Relaxed structures from a DFT study of Br on S's site in free-standing monolayer 1T-PtS2

They can include metastable forms and reference structures, such as a clean host or a free molecule. Learned potentials proposed many of the starting structures, and made any amorphous part.

A slab (BrPt25S49, charge +2, net moment 1 μB), relaxed in r2SCAN+rVV10:
75
Lattice="17.6178 0 0 -8.8089 15.2574 0 0 0 18" pbc="T T F"
S 8.811 1.015 7.54
S 7.039 4.063 7.522
S 10.583 4.063 7.533
S 1.741 7.103 7.542
S 5.274 7.105 7.5
S 8.81 7.119 7.51
S 12.343 7.114 7.534
S -3.521 10.173 7.536
S -0.009 10.172 7.536
S 3.523 10.175 7.541
S 7.056 10.19 7.502
S 10.573 10.18 7.525
S -1.768 13.227 7.543
S 1.758 13.231 7.534
S 5.292 13.252 7.544
S 5.273 1.008 7.555
S 12.355 1.012 7.561
S 15.876 1.03 7.642
S -0.002 4.048 7.643
S 3.463 4.027 7.586
S 14.158 4.033 7.608
S -1.748 7.108 7.56
S -5.283 13.239 7.558
S 8.816 13.297 7.589
S 1.748 1.026 7.651
Pt 5.297 9.147 8.74
Pt 7.05 0 8.788
Pt 10.572 0.004 8.785
Pt 14.095 0 8.837
Pt 12.331 3.046 8.806
Pt 5.289 3.053 8.787
Pt 8.805 3.052 8.772
Pt -3.519 6.11 8.807
Pt -0.001 6.106 8.835
Pt 3.525 6.099 8.776
Pt 7.04 6.105 8.759
Pt 10.567 6.105 8.782
Pt -5.286 9.157 8.774
Pt -1.767 9.154 8.785
Pt 1.759 9.156 8.765
Pt 8.804 9.157 8.76
Pt -7.044 12.202 8.79
Pt -3.522 12.203 8.791
Pt -0.005 12.209 8.782
Pt 3.524 12.211 8.766
Pt 7.051 12.208 8.779
Pt -5.276 15.252 8.835
Pt 1.796 3.071 8.882
Pt 15.828 3.069 8.892
Pt 8.811 15.22 8.883
S 7.047 2.046 10.021
S 10.561 2.045 10.031
S 5.293 5.096 10.022
S 8.797 5.092 10.01
S 12.32 5.093 10.016
S -3.537 8.141 10.033
S 3.538 8.133 9.999
S 7.049 8.135 10.002
S 10.56 8.143 10.013
S 0.005 8.157 10.042
S -5.293 11.181 10.023
S -1.761 11.186 10.031
S 1.765 11.189 10.009
S 5.296 11.177 10.001
S 8.805 11.175 10.019
S -3.503 14.229 10.049
S 0.003 14.242 10.027
S 3.513 14.229 10.044
S 3.568 2.034 10.091
S 14.06 2.029 10.105
S -1.774 5.121 10.105
S 1.786 5.125 10.085
S -7.024 14.202 10.092
S 7.027 14.202 10.088
Br 0.004 2.033 10.5

A slab (BrPt25S49, charge +1), relaxed in r2SCAN+rVV10:
75
Lattice="17.6178 0 0 -8.8089 15.2574 0 0 0 18" pbc="T T F"
S 8.809 1.006 7.538
S 7.033 4.059 7.516
S 10.585 4.06 7.516
S 5.27 7.114 7.517
S 8.809 7.121 7.497
S 12.348 7.113 7.517
S -3.515 10.177 7.539
S 3.514 10.178 7.539
S 7.046 10.189 7.517
S 10.572 10.189 7.517
S 1.746 1.026 7.648
S 5.269 1.007 7.567
S 12.348 1.007 7.567
S 15.871 1.026 7.648
S 3.461 4.033 7.6
S 14.157 4.033 7.6
S 0 4.051 7.649
S -1.744 7.112 7.567
S 1.744 7.112 7.567
S 0 10.173 7.561
S -5.285 13.243 7.568
S -1.761 13.223 7.561
S 1.761 13.223 7.561
S 5.284 13.243 7.568
S 8.809 13.296 7.601
Pt 7.049 0 8.799
Pt 10.568 0 8.799
Pt 5.287 3.054 8.791
Pt 8.809 3.053 8.763
Pt 12.33 3.054 8.792
Pt 0 6.11 8.846
Pt 3.526 6.104 8.792
Pt 7.048 6.104 8.751
Pt 10.569 6.104 8.751
Pt 14.091 6.104 8.792
Pt -5.287 9.154 8.764
Pt -1.763 9.157 8.799
Pt 1.762 9.156 8.799
Pt 5.286 9.154 8.764
Pt 8.809 9.153 8.752
Pt -3.523 12.205 8.8
Pt 0 12.206 8.805
Pt 3.522 12.205 8.8
Pt 7.047 12.203 8.793
Pt 10.57 12.203 8.793
Pt -5.28 15.254 8.846
Pt 5.279 15.254 8.846
Pt 1.794 3.07 8.889
Pt 15.824 3.07 8.889
Pt 8.808 15.221 8.889
S 7.053 2.052 10.02
S 10.564 2.052 10.02
S 5.304 5.097 10.025
S 8.809 5.095 9.995
S 12.313 5.097 10.026
S -3.542 8.134 10.021
S 3.542 8.134 10.02
S 7.055 8.133 9.995
S 10.563 8.133 9.995
S -5.297 11.175 10.021
S -1.767 11.186 10.045
S 1.767 11.186 10.045
S 5.297 11.175 10.021
S 8.809 11.167 10.027
S 0 14.247 10.044
S 3.565 2.037 10.099
S 14.053 2.036 10.099
S -1.784 5.12 10.099
S 1.784 5.121 10.099
S 0 8.155 10.06
S -7.028 14.204 10.1
S -3.508 14.232 10.06
S 3.508 14.232 10.06
S 7.028 14.204 10.099
Br 0 2.034 10.503

A slab (BrPt25S49, net moment 1 μB), relaxed in r2SCAN+rVV10:
75
Lattice="17.6178 0 0 -8.8089 15.2574 0 0 0 18" pbc="T T F"
S 13.968 4.141 7.385
S 8.807 1.013 7.492
S 12.357 1.007 7.497
S 7.028 4.07 7.488
S 10.543 4.074 7.457
S -1.74 7.104 7.497
S 1.764 7.105 7.53
S 5.269 7.111 7.503
S 8.788 7.132 7.472
S 12.314 7.142 7.457
S -3.52 10.176 7.492
S 0.011 10.166 7.504
S 3.525 10.171 7.505
S 7.047 10.19 7.503
S 10.56 10.188 7.488
S -5.281 13.242 7.55
S -1.756 13.22 7.513
S 1.772 13.217 7.504
S 5.299 13.229 7.529
S 5.271 1.005 7.55
S 15.925 1.007 7.62
S 0.044 4.014 7.62
S 3.457 4.026 7.591
S 8.812 13.302 7.591
S 1.767 1.014 7.668
Pt 10.579 0.001 8.737
Pt 8.805 3.053 8.727
Pt 12.319 3.066 8.702
Pt 15.818 3.074 8.736
Pt 7.044 6.104 8.736
Pt 10.559 6.11 8.704
Pt 14.075 6.108 8.702
Pt -1.759 9.147 8.736
Pt -5.288 9.157 8.727
Pt 5.286 9.154 8.745
Pt 8.806 9.157 8.736
Pt 0.009 12.201 8.75
Pt 14.102 0.005 8.783
Pt 5.294 3.047 8.776
Pt 0 6.094 8.783
Pt 3.524 6.099 8.777
Pt 1.765 9.15 8.756
Pt -7.039 12.201 8.776
Pt -3.512 12.198 8.761
Pt 3.529 12.206 8.756
Pt 7.051 12.208 8.777
Pt -5.261 15.244 8.846
Pt -1.749 15.252 8.762
Pt 1.809 3.051 8.909
Pt -8.785 15.218 8.909
S 12.313 5.097 9.942
S 7.064 2.036 9.997
S 10.572 2.041 9.97
S 14.069 2.075 9.97
S -1.81 5.087 9.97
S 5.304 5.088 10.012
S 8.812 5.089 9.964
S -3.529 8.133 9.97
S -0.007 8.145 9.999
S 3.535 8.137 9.996
S 7.052 8.135 9.984
S 10.569 8.133 9.964
S -5.278 11.173 9.997
S -1.752 11.175 9.991
S 1.767 11.186 9.997
S 5.292 11.18 9.996
S 8.816 11.171 10.012
S -3.478 14.214 10.037
S 0.017 14.239 9.991
S 3.513 14.243 9.999
S 3.607 2.022 10.106
S 1.77 5.125 10.074
S -6.994 14.174 10.106
S 7.018 14.214 10.074
Br 0.239 1.896 10.615

A slab (BrPt25S49, net moment 1 μB), relaxed in r2SCAN+rVV10:
75
Lattice="17.6178 0 0 -8.8089 15.2574 0 0 0 18" pbc="T T F"
S 3.645 4.136 7.385
S 7.073 4.069 7.449
S 5.302 7.138 7.448
S 5.261 1.004 7.494
S 8.811 1.009 7.484
S 12.349 1.001 7.542
S 10.593 4.065 7.476
S -1.76 7.102 7.521
S 1.741 7.101 7.492
S 8.83 7.129 7.459
S 12.352 7.108 7.489
S -3.522 10.17 7.495
S -0.009 10.164 7.496
S 3.521 10.173 7.483
S 7.058 10.186 7.476
S 10.573 10.189 7.49
S -5.297 13.229 7.523
S -1.771 13.215 7.497
S 1.757 13.218 7.504
S 5.283 13.24 7.541
S 1.693 1.005 7.62
S -0.041 4.011 7.618
S 14.166 4.022 7.583
S 8.807 13.302 7.584
S 15.854 1.011 7.664
Pt 7.04 -0.001 8.73
Pt 1.801 3.071 8.738
Pt 5.299 3.063 8.699
Pt 8.814 3.05 8.717
Pt 3.543 6.105 8.698
Pt 7.059 6.107 8.693
Pt 10.576 6.101 8.722
Pt -1.763 9.148 8.747
Pt 1.76 9.145 8.729
Pt -5.285 9.151 8.732
Pt 5.289 9.155 8.716
Pt 8.813 9.154 8.722
Pt -3.527 12.203 8.748
Pt -0.007 12.199 8.742
Pt 3.517 0.002 8.781
Pt 12.326 3.044 8.766
Pt 0.001 6.091 8.779
Pt 14.096 6.095 8.766
Pt 3.513 12.195 8.753
Pt 7.04 12.198 8.767
Pt 10.568 12.205 8.768
Pt 1.75 15.249 8.753
Pt 5.263 15.241 8.84
Pt 15.812 3.047 8.905
Pt 8.786 15.213 8.906
S 5.307 5.096 9.936
S 7.048 2.04 9.963
S 10.555 2.035 9.987
S 3.55 2.072 9.97
S 1.81 5.087 9.97
S 8.808 5.088 9.952
S 12.315 5.087 10
S -3.534 8.134 9.985
S 0.008 8.144 9.992
S 3.531 8.132 9.962
S 7.051 8.131 9.952
S 10.567 8.132 9.97
S -5.29 11.175 9.986
S -1.765 11.183 9.988
S 1.754 11.173 9.982
S 5.28 11.17 9.987
S 8.803 11.167 10
S -3.511 14.239 9.994
S -0.015 14.237 9.983
S 3.479 14.211 10.029
S 14.012 2.019 10.099
S -1.77 5.123 10.068
S -7.016 14.208 10.07
S 6.995 14.169 10.1
Br -0.24 1.89 10.615

A slab (BrPt25S49, net moment 1 μB), relaxed in r2SCAN+rVV10:
75
Lattice="17.6178 0 0 -8.8089 15.2574 0 0 0 18" pbc="T T F"
S 3.653 4.144 7.382
S 5.265 1.008 7.498
S 8.816 1.015 7.496
S 7.081 4.076 7.456
S 10.596 4.072 7.492
S -1.76 7.109 7.535
S 1.744 7.108 7.498
S 5.309 7.147 7.456
S 8.836 7.136 7.474
S 12.354 7.115 7.508
S -3.52 10.174 7.512
S -0.007 10.169 7.508
S 3.525 10.18 7.496
S 7.063 10.193 7.492
S 10.576 10.194 7.508
S -5.295 13.231 7.535
S -1.768 13.219 7.508
S 1.761 13.223 7.518
S 1.696 1.009 7.624
S 12.352 1.007 7.557
S -0.04 4.016 7.624
S 14.165 4.03 7.595
S 5.286 13.246 7.557
S 8.811 13.304 7.597
S 15.855 1.017 7.675
Pt 7.043 0.004 8.739
Pt 1.805 3.076 8.738
Pt 5.304 3.069 8.7
Pt 8.817 3.056 8.729
Pt 3.548 6.111 8.7
Pt 7.063 6.113 8.702
Pt 10.579 6.107 8.739
Pt 1.763 9.15 8.739
Pt 5.293 9.16 8.729
Pt 8.817 9.16 8.739
Pt 3.52 0.008 8.787
Pt 12.329 3.05 8.782
Pt -3.519 6.102 8.783
Pt 0.005 6.096 8.786
Pt -5.281 9.157 8.751
Pt -1.76 9.153 8.762
Pt -7.046 12.211 8.783
Pt -3.524 12.209 8.762
Pt -0.004 12.204 8.754
Pt 3.516 12.201 8.767
Pt 7.044 12.204 8.783
Pt 1.753 15.255 8.767
Pt 15.813 3.054 8.914
Pt 5.266 15.247 8.854
Pt 8.789 15.22 8.914
S 5.309 5.1 9.939
S 7.049 2.045 9.97
S 10.557 2.04 10.001
S 3.553 2.08 9.97
S 1.816 5.089 9.969
S 8.809 5.093 9.965
S 12.318 5.092 10.017
S -3.529 8.14 10.003
S 0.013 8.147 10.003
S 3.534 8.134 9.97
S 7.053 8.135 9.965
S 10.57 8.137 9.988
S -5.286 11.183 10.003
S -1.762 11.189 10.002
S 1.757 11.177 9.995
S 5.283 11.174 10.002
S 8.807 11.173 10.018
S -3.509 14.247 10.003
S -0.013 14.243 9.995
S 3.482 14.217 10.044
S 14.016 2.026 10.113
S -1.764 5.128 10.078
S -7.012 14.218 10.079
S 7 14.177 10.113
Br -0.236 1.898 10.618

A slab (BrPt25S49, charge +1), relaxed in HSE06:
75
Lattice="17.6268 0 0 -8.8134 15.2653 0 0 0 18" pbc="T T F"
S 7.038 4.061 7.544
S 10.589 4.061 7.544
S 5.273 7.118 7.544
S 8.813 7.124 7.525
S 12.353 7.118 7.544
S 7.049 10.193 7.545
S 10.578 10.193 7.545
S 5.273 1.007 7.594
S 8.813 1.006 7.567
S 12.354 1.006 7.594
S 3.463 4.035 7.624
S 14.164 4.035 7.624
S -1.746 7.117 7.594
S 1.745 7.116 7.594
S -3.516 10.183 7.568
S 0 10.178 7.59
S 3.516 10.183 7.568
S -5.286 13.248 7.595
S -1.762 13.229 7.59
S 1.762 13.229 7.59
S 5.286 13.248 7.595
S 8.814 13.301 7.624
S 1.749 1.025 7.672
S 15.878 1.025 7.672
S 0 4.055 7.672
Pt 7.053 0 8.807
Pt 10.574 0 8.807
Pt 5.292 3.055 8.798
Pt 8.814 3.055 8.771
Pt 12.335 3.055 8.798
Pt 3.528 6.109 8.798
Pt 7.052 6.107 8.758
Pt 10.575 6.107 8.758
Pt 14.098 6.109 8.798
Pt -5.289 9.159 8.771
Pt -1.763 9.161 8.807
Pt 1.763 9.161 8.807
Pt 5.289 9.159 8.771
Pt 8.813 9.158 8.759
Pt -7.05 12.208 8.799
Pt -3.524 12.211 8.807
Pt 0 12.212 8.814
Pt 3.524 12.211 8.807
Pt 7.05 12.208 8.799
Pt 1.795 3.072 8.896
Pt 15.832 3.072 8.897
Pt 0 6.114 8.851
Pt 8.814 15.228 8.897
Pt -5.281 15.261 8.851
Pt 5.281 15.261 8.852
S 7.057 2.053 10.007
S 10.57 2.053 10.007
S 5.307 5.099 10.011
S 8.813 5.097 9.982
S 12.32 5.099 10.012
S -3.543 8.138 10.007
S 3.543 8.138 10.007
S 7.058 8.137 9.982
S 10.569 8.137 9.982
S 0 8.159 10.047
S -5.3 11.181 10.008
S -1.767 11.192 10.032
S 1.768 11.192 10.032
S 5.3 11.181 10.008
S 8.814 11.173 10.012
S -3.51 14.239 10.047
S 3.51 14.239 10.047
S 0 14.254 10.032
S 3.567 2.038 10.083
S 14.06 2.038 10.083
S -1.786 5.123 10.083
S 1.786 5.123 10.082
S -7.032 14.21 10.083
S 7.032 14.21 10.083
Br 0 2.035 10.475

A slab (BrPt25S49, net moment 1 μB), relaxed in HSE06:
75
Lattice="17.6268 0 0 -8.8134 15.2653 0 0 0 18" pbc="T T F"
S 13.971 4.146 7.397
S 8.81 1.012 7.509
S 12.363 1.006 7.516
S 7.029 4.072 7.505
S 10.544 4.077 7.47
S -1.74 7.109 7.516
S 5.269 7.117 7.522
S 8.789 7.138 7.486
S 12.318 7.149 7.47
S -3.522 10.182 7.509
S 0.012 10.172 7.524
S 3.525 10.177 7.527
S 7.048 10.197 7.522
S 10.565 10.195 7.505
S -1.757 13.227 7.532
S 1.773 13.222 7.524
S 5.273 1.005 7.571
S 15.937 1.001 7.645
S 0.051 4.017 7.645
S 3.458 4.03 7.611
S 1.765 7.109 7.552
S -5.284 13.25 7.571
S 5.302 13.235 7.552
S 8.815 13.31 7.611
S 1.769 1.013 7.694
Pt 10.583 0.001 8.734
Pt 8.809 3.055 8.721
Pt 12.319 3.069 8.694
Pt 15.823 3.077 8.736
Pt 7.046 6.108 8.731
Pt 10.562 6.114 8.695
Pt 14.078 6.115 8.694
Pt -1.76 9.153 8.734
Pt 5.288 9.159 8.745
Pt 8.809 9.162 8.731
Pt 12.335 9.162 8.721
Pt 0.009 12.207 8.748
Pt 14.108 0.005 8.784
Pt 5.297 3.049 8.775
Pt -0.001 6.097 8.784
Pt 3.525 6.103 8.779
Pt 1.765 9.156 8.757
Pt -7.042 12.207 8.776
Pt -3.514 12.204 8.76
Pt 3.53 12.212 8.757
Pt 7.053 12.214 8.779
Pt -5.262 15.25 8.849
Pt -1.75 15.259 8.76
Pt 1.812 3.05 8.919
Pt -8.787 15.223 8.92
S 10.574 2.043 9.944
S 14.068 2.079 9.944
S -1.817 5.096 9.944
S 8.816 5.093 9.937
S 12.316 5.101 9.912
S -3.533 8.14 9.944
S 10.574 8.137 9.937
S 7.068 2.038 9.973
S 5.308 5.092 9.99
S 3.536 8.142 9.977
S 7.056 8.139 9.96
S -0.009 8.151 9.978
S -5.282 11.178 9.973
S -1.753 11.18 9.968
S 1.766 11.193 9.977
S 5.293 11.185 9.977
S 8.821 11.176 9.99
S -3.478 14.22 10.017
S 0.017 14.247 9.968
S 3.512 14.251 9.978
S 3.613 2.023 10.088
S 1.772 5.128 10.055
S -6.996 14.177 10.088
S 7.02 14.22 10.056
Br 0.259 1.886 10.603

A slab (BrPt25S49, charge -1, net moment 2 μB), relaxed in r2SCAN+rVV10:
75
Lattice="17.6178 0 0 -8.8089 15.2574 0 0 0 18" pbc="T T F"
S 3.639 4.127 7.311
S 13.973 4.126 7.313
S 5.254 1.006 7.423
S 8.805 1.018 7.392
S 12.356 1.006 7.424
S 7.06 4.072 7.372
S 10.551 4.072 7.372
S -1.767 7.109 7.379
S 1.759 7.109 7.378
S 5.299 7.135 7.367
S 8.806 7.132 7.373
S 12.312 7.134 7.368
S -3.534 10.176 7.387
S -0.003 10.169 7.378
S 3.528 10.176 7.387
S 7.054 10.184 7.393
S 10.557 10.184 7.393
S -5.299 13.232 7.445
S -1.771 13.22 7.395
S 1.764 13.22 7.395
S 5.292 13.232 7.445
S -0.005 4.005 7.482
S 8.805 13.299 7.5
S 1.698 0.992 7.571
S 15.912 0.993 7.573
Pt 5.292 3.058 8.63
Pt 8.805 3.05 8.635
Pt 12.318 3.058 8.631
Pt -0.004 6.092 8.636
Pt 3.533 6.103 8.611
Pt 7.049 6.106 8.618
Pt 10.562 6.106 8.618
Pt 14.078 6.103 8.612
Pt -1.765 9.147 8.622
Pt 1.759 9.147 8.621
Pt 5.285 9.156 8.631
Pt 8.805 9.155 8.639
Pt 12.326 9.156 8.631
Pt -0.004 12.201 8.632
Pt -1.766 15.255 8.642
Pt 1.759 15.255 8.643
Pt 1.783 3.06 8.68
Pt 15.827 3.06 8.684
Pt -3.523 12.202 8.653
Pt 3.516 12.202 8.653
Pt 7.039 12.2 8.684
Pt 10.572 12.2 8.684
Pt -5.289 15.253 8.72
Pt 5.281 15.253 8.721
Pt 8.805 15.201 8.861
S 7.045 2.028 9.891
S 10.565 2.028 9.891
S 3.551 2.067 9.911
S 14.058 2.067 9.913
S -1.789 5.101 9.867
S 1.783 5.1 9.866
S 5.293 5.094 9.862
S 8.805 5.087 9.869
S 12.317 5.094 9.863
S -3.525 8.135 9.869
S -0.003 8.143 9.865
S 3.518 8.134 9.869
S 7.042 8.133 9.875
S 10.569 8.133 9.875
S -5.278 11.174 9.901
S -1.757 11.177 9.878
S 1.75 11.177 9.877
S 5.27 11.174 9.9
S 8.805 11.168 9.917
S -3.494 14.227 9.915
S -0.004 14.235 9.879
S 3.486 14.226 9.915
S -6.993 14.175 10.011
S 6.986 14.174 10.011
Br -0.003 1.722 10.689

A slab (BrPt25S49, charge -1), relaxed in r2SCAN+rVV10:
75
Lattice="17.6178 0 0 -8.8089 15.2574 0 0 0 18" pbc="T T F"
S 3.904 4.283 7.235
S 5.257 1.001 7.527
S 7.108 4.079 7.489
S 1.737 7.096 7.527
S 8.851 7.14 7.536
S 5.329 7.16 7.488
S 8.816 1.012 7.551
S 12.345 0.998 7.64
S 10.6 4.072 7.559
S -1.779 7.095 7.595
S 12.353 7.106 7.585
S -3.532 10.162 7.573
S -0.021 10.157 7.551
S 3.527 10.173 7.551
S 7.069 10.189 7.558
S 10.573 10.189 7.585
S -5.311 13.214 7.594
S -1.781 13.205 7.552
S 1.752 13.213 7.571
S 5.28 13.237 7.639
S 1.653 0.994 7.698
S -0.071 3.979 7.699
S 14.159 4.014 7.684
S 8.798 13.3 7.683
S 15.834 1 7.778
Pt 5.313 3.076 8.702
Pt 3.562 6.108 8.701
Pt 7.067 6.11 8.74
Pt 3.506 0.012 8.825
Pt 7.031 -0.001 8.777
Pt 1.763 3.048 8.768
Pt 8.819 3.049 8.789
Pt 0.005 6.075 8.825
Pt 10.578 6.101 8.812
Pt -1.766 9.141 8.817
Pt 1.757 9.134 8.776
Pt 5.292 9.158 8.788
Pt 8.815 9.156 8.812
Pt 12.333 9.15 8.824
Pt -3.533 12.202 8.817
Pt -0.016 12.192 8.801
Pt 3.503 12.188 8.831
Pt 1.74 15.242 8.832
Pt 12.316 3.037 8.866
Pt 14.097 6.089 8.861
Pt 7.03 12.192 8.865
Pt 10.564 12.208 8.86
Pt 5.247 15.231 8.948
Pt 15.796 3.034 9.014
Pt 8.768 15.208 9.014
S 3.539 2.112 9.945
S 1.841 5.054 9.945
S 5.306 5.093 9.944
S 7.033 2.03 10.018
S 8.8 5.082 10.021
S 0.015 8.133 10.042
S 3.517 8.12 10.017
S 7.043 8.125 10.02
S 1.74 11.159 10.043
S -3.516 14.249 10.042
S -0.032 14.229 10.044
S 10.552 2.013 10.086
S -1.755 5.121 10.147
S 12.311 5.08 10.098
S -3.529 8.134 10.072
S 10.567 8.131 10.065
S -5.287 11.18 10.072
S -1.767 11.181 10.054
S 5.261 11.176 10.085
S 8.798 11.167 10.097
S -7.009 14.221 10.146
S 3.454 14.195 10.121
S 13.986 2.004 10.215
S 6.971 14.155 10.214
Br -0.342 1.832 10.765

A slab (BrPt25S49, charge -1), relaxed in r2SCAN+rVV10:
75
Lattice="17.6178 0 0 -8.8089 15.2574 0 0 0 18" pbc="T T F"
S 13.719 4.286 7.234
S 8.805 1.015 7.548
S 12.366 1.004 7.525
S 10.514 4.081 7.485
S -1.733 7.098 7.525
S 8.77 7.143 7.531
S 12.293 7.163 7.485
S -3.524 10.176 7.548
S 0.024 10.16 7.549
S 1.784 13.208 7.549
S 5.275 1.001 7.637
S 7.02 4.074 7.555
S 1.781 7.098 7.593
S 5.267 7.11 7.581
S 3.534 10.166 7.571
S 7.047 10.193 7.582
S 10.552 10.192 7.555
S -5.276 13.24 7.637
S -1.749 13.216 7.568
S 5.314 13.218 7.593
S 15.969 0.997 7.7
S 0.073 3.981 7.7
S 3.461 4.017 7.682
S 8.822 13.304 7.682
S 1.787 1.003 7.779
Pt 12.308 3.078 8.7
Pt 10.554 6.113 8.736
Pt 14.059 6.111 8.7
Pt 10.59 0.002 8.774
Pt 14.115 0.015 8.825
Pt -1.76 3.051 8.77
Pt 8.802 3.052 8.785
Pt -0.003 6.078 8.825
Pt 7.042 6.104 8.808
Pt -1.754 9.137 8.774
Pt 1.768 9.144 8.814
Pt -5.289 9.161 8.785
Pt 5.288 9.153 8.821
Pt 8.806 9.158 8.808
Pt -3.5 12.19 8.828
Pt 0.019 12.195 8.798
Pt 3.536 12.206 8.815
Pt -1.736 15.245 8.828
Pt 5.305 3.04 8.863
Pt 3.524 6.092 8.858
Pt -7.027 12.195 8.863
Pt 7.057 12.211 8.859
Pt -5.244 15.233 8.947
Pt 1.825 3.036 9.015
Pt -8.764 15.21 9.015
S 14.081 2.115 9.945
S -1.839 5.057 9.945
S 12.314 5.096 9.941
S 10.587 2.033 10.015
S 8.82 5.085 10.016
S -3.515 8.124 10.015
S -0.013 8.136 10.04
S 10.577 8.128 10.016
S -1.737 11.162 10.041
S 0.035 14.232 10.041
S 3.518 14.252 10.041
S 7.07 2.016 10.082
S 1.759 5.125 10.146
S 5.31 5.083 10.095
S 3.532 8.137 10.069
S 7.054 8.133 10.061
S -5.258 11.178 10.082
S 1.77 11.184 10.052
S 5.29 11.182 10.069
S 8.823 11.169 10.095
S -3.45 14.198 10.118
S 7.012 14.223 10.147
S 3.637 2.007 10.214
S -6.966 14.156 10.214
Br 0.348 1.833 10.766

A slab (BrPt25S49, charge -1), relaxed in HSE06:
75
Lattice="17.6268 0 0 -8.8134 15.2653 0 0 0 18" pbc="T T F"
S 3.945 4.313 7.229
S 5.258 1.004 7.547
S 7.124 4.087 7.508
S 1.736 7.105 7.547
S 5.339 7.179 7.508
S 8.822 1.018 7.57
S 10.609 4.079 7.585
S -1.783 7.103 7.623
S 12.362 7.116 7.615
S 8.863 7.153 7.559
S -3.535 10.172 7.602
S -0.024 10.166 7.573
S 3.53 10.184 7.57
S 7.074 10.201 7.585
S 10.581 10.201 7.615
S -5.316 13.223 7.624
S -1.784 13.214 7.573
S 1.753 13.225 7.592
S 1.643 0.99 7.737
S 12.353 1.004 7.665
S -0.084 3.982 7.737
S 14.169 4.022 7.714
S 5.283 13.249 7.665
S 8.805 13.312 7.714
S 15.84 1.004 7.816
Pt 5.326 3.086 8.691
Pt 3.573 6.123 8.691
Pt 7.075 6.12 8.737
Pt 3.508 0.018 8.831
Pt 7.035 0.003 8.776
Pt 1.756 3.049 8.781
Pt 8.823 3.055 8.79
Pt 0.007 6.082 8.831
Pt 10.585 6.109 8.818
Pt 1.758 9.144 8.776
Pt -5.287 9.16 8.834
Pt -1.766 9.151 8.822
Pt 5.295 9.167 8.79
Pt 8.821 9.166 8.818
Pt -3.534 12.214 8.822
Pt -0.016 12.203 8.8
Pt 3.504 12.198 8.832
Pt 1.74 15.254 8.832
Pt 12.323 3.042 8.873
Pt -3.522 6.098 8.872
Pt -7.056 12.219 8.872
Pt 7.033 12.204 8.873
Pt 15.797 3.037 9.038
Pt 5.246 15.241 8.958
Pt 8.766 15.215 9.038
S 3.553 2.124 9.917
S 1.853 5.068 9.917
S 5.311 5.102 9.912
S 7.045 2.031 9.999
S 8.804 5.09 10.003
S 0.018 8.144 10.024
S 3.519 8.139 9.999
S 7.047 8.133 10.003
S -1.765 11.193 10.037
S 1.74 11.17 10.023
S -0.032 14.24 10.022
S -3.514 14.262 10.024
S 10.555 2.019 10.065
S -1.756 5.131 10.138
S 12.317 5.086 10.087
S -3.529 8.144 10.061
S 10.572 8.139 10.053
S -5.288 11.191 10.061
S 5.263 11.184 10.065
S 8.8 11.176 10.087
S -7.011 14.232 10.138
S 3.45 14.204 10.104
S 13.98 2.007 10.206
S 6.965 14.156 10.206
Br -0.377 1.818 10.771

A slab (BrPt25S49, charge -1), relaxed in HSE06:
75
Lattice="17.6268 0 0 -8.8134 15.2653 0 0 0 18" pbc="T T F"
S 3.649 4.132 7.31
S 13.978 4.132 7.311
S 5.26 1.007 7.426
S 8.814 1.02 7.391
S 12.367 1.007 7.426
S 7.07 4.076 7.373
S 10.557 4.076 7.373
S -1.766 7.114 7.377
S 1.766 7.115 7.376
S 5.308 7.141 7.366
S 8.814 7.139 7.372
S 12.319 7.141 7.366
S -3.534 10.182 7.385
S 0 10.175 7.374
S 3.534 10.182 7.385
S 7.061 10.19 7.394
S 10.566 10.19 7.394
S -5.299 13.239 7.448
S -1.77 13.228 7.393
S 1.77 13.228 7.393
S 5.299 13.24 7.448
S 0 4.009 7.486
S 8.814 13.304 7.503
S 1.699 0.986 7.585
S 15.928 0.986 7.585
Pt 5.302 3.062 8.61
Pt 8.813 3.053 8.616
Pt 12.325 3.061 8.61
Pt 0 6.097 8.615
Pt 3.542 6.111 8.588
Pt 7.057 6.111 8.597
Pt 10.57 6.111 8.597
Pt 14.085 6.111 8.589
Pt -5.291 9.161 8.611
Pt -1.763 9.154 8.598
Pt 1.763 9.154 8.598
Pt 5.291 9.161 8.61
Pt 8.814 9.161 8.619
Pt -3.521 12.208 8.632
Pt 0 12.208 8.608
Pt 3.521 12.208 8.632
Pt -1.763 15.263 8.622
Pt 1.763 15.263 8.622
Pt 1.791 3.063 8.667
Pt 15.837 3.063 8.668
Pt -7.045 12.206 8.667
Pt 7.045 12.206 8.667
Pt -5.286 15.261 8.706
Pt 5.286 15.261 8.706
Pt 8.813 15.202 8.86
S -1.79 5.111 9.824
S 1.79 5.111 9.824
S 5.301 5.099 9.821
S 8.813 5.091 9.829
S 12.326 5.099 9.821
S -3.523 8.144 9.827
S 3.523 8.144 9.827
S 7.049 8.138 9.834
S 10.578 8.138 9.835
S 0 8.151 9.821
S -1.753 11.183 9.834
S 1.753 11.183 9.834
S 0 14.241 9.837
S 7.056 2.028 9.851
S 10.571 2.028 9.851
S 3.564 2.069 9.874
S 14.062 2.069 9.874
S -5.276 11.179 9.86
S 5.276 11.179 9.86
S 8.813 11.173 9.879
S -3.488 14.232 9.876
S 3.488 14.232 9.876
S -6.989 14.175 9.977
S 6.989 14.175 9.977
Br 0.001 1.678 10.69
